Relaxed structures from a DFT study of CHCN adsorbed on Ni(111)

They can include metastable forms and reference structures, such as a clean host or a free molecule. Learned potentials proposed many of the starting structures, and made any amorphous part.

A slab (C2HNNi64, net moment 38.5 μB), relaxed in rev-vdW-DF2 with the first 32 atoms held:
68
Lattice="9.8909 0 0 -4.9455 8.5658 0 0 0 22.5" pbc="T T F"
Ni 0 0 6
Ni 2.473 0 6
Ni 4.946 0 6
Ni 7.418 0 6
Ni -1.236 2.141 6
Ni 1.236 2.141 6
Ni 3.709 2.141 6
Ni 6.182 2.141 6
Ni -2.473 4.283 6
Ni 0 4.283 6
Ni 2.473 4.283 6
Ni 4.946 4.283 6
Ni -3.709 6.424 6
Ni -1.236 6.424 6
Ni 1.236 6.424 6
Ni 3.709 6.424 6
Ni 0 1.428 8.019
Ni 2.473 1.428 8.019
Ni 4.946 1.428 8.019
Ni 7.418 1.428 8.019
Ni -1.236 3.569 8.019
Ni 1.236 3.569 8.019
Ni 3.709 3.569 8.019
Ni 6.182 3.569 8.019
Ni -2.473 5.71 8.019
Ni 0 5.71 8.019
Ni 2.473 5.71 8.019
Ni 4.946 5.71 8.019
Ni -3.709 7.852 8.019
Ni -1.236 7.852 8.019
Ni 1.236 7.852 8.019
Ni 3.709 7.852 8.019
Ni 1.238 0.724 10.044
Ni 3.711 0.708 10.028
Ni 6.191 0.712 10.027
Ni 8.666 0.727 10.046
Ni 0.006 2.853 10.027
Ni 2.472 2.852 10.046
Ni 4.951 2.853 10.028
Ni 7.429 2.862 10.046
Ni -1.245 4.994 10.031
Ni 1.258 5.001 10.004
Ni 3.706 4.981 10.045
Ni -2.478 7.138 10.024
Ni 0.004 7.129 10.026
Ni 2.489 7.139 10.017
Ni 4.952 7.128 10.025
Ni 6.204 4.978 10.069
Ni 3.732 2.114 12.026
Ni 6.148 2.112 12.018
Ni 4.933 4.269 12.029
Ni 0.043 4.427 11.969
Ni 3.717 6.405 12.026
Ni 6.185 6.406 12.033
Ni -1.255 6.469 12.011
Ni 1.27 6.474 12.013
Ni 2.477 8.538 12.018
Ni 4.959 8.523 12.015
Ni -2.469 8.555 12.032
Ni 0.004 8.558 12.028
Ni 1.279 2.097 12.119
Ni 8.629 2.068 12.078
Ni 2.468 4.264 12.117
Ni 7.419 4.27 12.203
C -0.328 3.292 13.484
C 1.056 3.461 13.476
N -1.59 3.262 13.63
H 1.598 3.728 14.394

A slab (C2HNNi64, net moment 38.8 μB), relaxed in rev-vdW-DF2 with the first 32 atoms held:
68
Lattice="9.8909 0 0 -4.9455 8.5658 0 0 0 22.5" pbc="T T F"
Ni 0 0 6
Ni 2.473 0 6
Ni 4.946 0 6
Ni 7.418 0 6
Ni -1.236 2.141 6
Ni 1.236 2.141 6
Ni 3.709 2.141 6
Ni 6.182 2.141 6
Ni -2.473 4.283 6
Ni 0 4.283 6
Ni 2.473 4.283 6
Ni 4.946 4.283 6
Ni -3.709 6.424 6
Ni -1.236 6.424 6
Ni 1.236 6.424 6
Ni 3.709 6.424 6
Ni 0 1.428 8.019
Ni 2.473 1.428 8.019
Ni 4.946 1.428 8.019
Ni 7.418 1.428 8.019
Ni -1.236 3.569 8.019
Ni 1.236 3.569 8.019
Ni 3.709 3.569 8.019
Ni 6.182 3.569 8.019
Ni -2.473 5.71 8.019
Ni 0 5.71 8.019
Ni 2.473 5.71 8.019
Ni 4.946 5.71 8.019
Ni -3.709 7.852 8.019
Ni -1.236 7.852 8.019
Ni 1.236 7.852 8.019
Ni 3.709 7.852 8.019
Ni 1.236 0.716 10.025
Ni 3.722 0.7 10.044
Ni 6.183 0.702 10.046
Ni 8.644 0.71 10.046
Ni 2.476 2.843 10.024
Ni 4.947 2.849 10.028
Ni 7.423 2.852 10.03
Ni -1.22 4.994 10.047
Ni 1.237 4.982 10.03
Ni 3.711 4.995 10.026
Ni 6.19 4.997 10.027
Ni -2.452 7.133 10.047
Ni 0.005 7.135 10.027
Ni 2.493 7.145 10.005
Ni 4.96 7.143 10.017
Ni -0.001 2.876 10.068
Ni 2.448 0.02 12.014
Ni 9.884 0.003 12.026
Ni 1.23 2.143 12.033
Ni 3.707 2.136 12.031
Ni 8.644 2.127 12.029
Ni 6.178 2.159 12.026
Ni 2.514 4.233 12.013
Ni 4.949 4.274 12.027
Ni 7.382 4.257 12.02
Ni 1.393 6.373 11.969
Ni 3.778 6.414 12.014
Ni 6.167 6.43 12.018
Ni 4.935 0.044 12.118
Ni -1.308 6.424 12.08
Ni 2.46 8.556 12.118
Ni -0.001 4.276 12.202
C 0.228 6.622 13.483
C 1.065 7.738 13.478
N -0.43 5.545 13.629
H 1.56 8.075 14.4

A slab (C2HNNi64, net moment 38.5 μB), relaxed in rev-vdW-DF2 with the first 32 atoms held:
68
Lattice="9.8909 0 0 -4.9455 8.5658 0 0 0 22.5" pbc="T T F"
Ni 0 0 6
Ni 2.473 0 6
Ni 4.946 0 6
Ni 7.418 0 6
Ni -1.236 2.141 6
Ni 1.236 2.141 6
Ni 3.709 2.141 6
Ni 6.182 2.141 6
Ni -2.473 4.283 6
Ni 0 4.283 6
Ni 2.473 4.283 6
Ni 4.946 4.283 6
Ni -3.709 6.424 6
Ni -1.236 6.424 6
Ni 1.236 6.424 6
Ni 3.709 6.424 6
Ni 0 1.428 8.019
Ni 2.473 1.428 8.019
Ni 4.946 1.428 8.019
Ni 7.418 1.428 8.019
Ni -1.236 3.569 8.019
Ni 1.236 3.569 8.019
Ni 3.709 3.569 8.019
Ni 6.182 3.569 8.019
Ni -2.473 5.71 8.019
Ni 0 5.71 8.019
Ni 2.473 5.71 8.019
Ni 4.946 5.71 8.019
Ni -3.709 7.852 8.019
Ni -1.236 7.852 8.019
Ni 1.236 7.852 8.019
Ni 3.709 7.852 8.019
Ni 1.242 0.706 10.027
Ni 3.716 0.698 10.017
Ni 6.193 0.723 10.046
Ni 8.659 0.709 10.028
Ni 4.952 2.833 10.003
Ni 0.006 2.855 10.028
Ni 2.482 2.855 10.026
Ni 7.42 2.856 10.046
Ni -1.245 4.989 10.044
Ni 1.233 5 10.024
Ni 3.706 5.004 10.03
Ni 6.186 4.991 10.027
Ni -2.479 7.12 10.046
Ni 0.011 7.136 10.025
Ni 4.945 7.125 10.046
Ni 2.5 7.128 10.069
Ni 0.007 0.041 12.019
Ni 2.497 0.008 12.018
Ni 4.965 0 12.026
Ni 7.424 0.015 12.029
Ni -1.202 2.133 12.026
Ni 1.244 2.14 12.028
Ni 3.681 2.085 12.013
Ni 4.838 4.17 11.966
Ni 0.009 4.283 12.032
Ni 2.423 4.275 12.011
Ni -1.194 6.432 12.015
Ni 1.253 6.428 12.033
Ni 6.195 2.152 12.117
Ni -2.416 4.266 12.12
Ni -3.659 6.48 12.079
Ni 3.721 6.427 12.203
C 6.179 3.765 13.474
C 5.638 5.051 13.48
N 5.038 6.161 13.629
H 6.213 3.162 14.392

A slab (C2HNNi64, net moment 38.6 μB), relaxed in rev-vdW-DF2 with the first 32 atoms held:
68
Lattice="9.8909 0 0 -4.9455 8.5658 0 0 0 22.5" pbc="T T F"
Ni 0 0 6
Ni 2.473 0 6
Ni 4.946 0 6
Ni 7.418 0 6
Ni -1.236 2.141 6
Ni 1.236 2.141 6
Ni 3.709 2.141 6
Ni 6.182 2.141 6
Ni -2.473 4.283 6
Ni 0 4.283 6
Ni 2.473 4.283 6
Ni 4.946 4.283 6
Ni -3.709 6.424 6
Ni -1.236 6.424 6
Ni 1.236 6.424 6
Ni 3.709 6.424 6
Ni 0 1.428 8.019
Ni 2.473 1.428 8.019
Ni 4.946 1.428 8.019
Ni 7.418 1.428 8.019
Ni -1.236 3.569 8.019
Ni 1.236 3.569 8.019
Ni 3.709 3.569 8.019
Ni 6.182 3.569 8.019
Ni -2.473 5.71 8.019
Ni 0 5.71 8.019
Ni 2.473 5.71 8.019
Ni 4.946 5.71 8.019
Ni -3.709 7.852 8.019
Ni -1.236 7.852 8.019
Ni 1.236 7.852 8.019
Ni 3.709 7.852 8.019
Ni 1.243 0.713 10.025
Ni 3.728 0.705 10.048
Ni 6.186 0.712 10.044
Ni 8.656 0.713 10.033
Ni -0.008 2.846 10.034
Ni 2.477 2.849 10.023
Ni 4.957 2.846 10.042
Ni 7.421 2.849 10.033
Ni -1.231 4.995 10.025
Ni 1.236 4.997 10.023
Ni 3.709 4.993 10.024
Ni 6.184 4.991 10.027
Ni -2.466 7.137 10.026
Ni 2.477 7.148 10.041
Ni 4.948 7.135 10.026
Ni 0.007 7.152 10.047
Ni 1.236 2.14 12.017
Ni 3.685 2.159 12.012
Ni -2.469 4.313 12.023
Ni 0.005 4.275 12.017
Ni 2.472 4.277 12.024
Ni 4.937 4.3 12.023
Ni -3.704 6.42 12.026
Ni -1.244 6.404 12.017
Ni 1.248 6.387 12.011
Ni 3.727 6.401 12.024
Ni -4.911 8.543 12.024
Ni -2.49 8.56 12.016
Ni -1.222 2.144 12.086
Ni 6.185 2.209 12.095
Ni 2.539 8.525 12.098
Ni -0.044 8.532 12.153
C 7.475 1.448 13.463
C 6.266 0.757 13.618
N 5.244 0.173 14.017
H 8.019 1.767 14.366
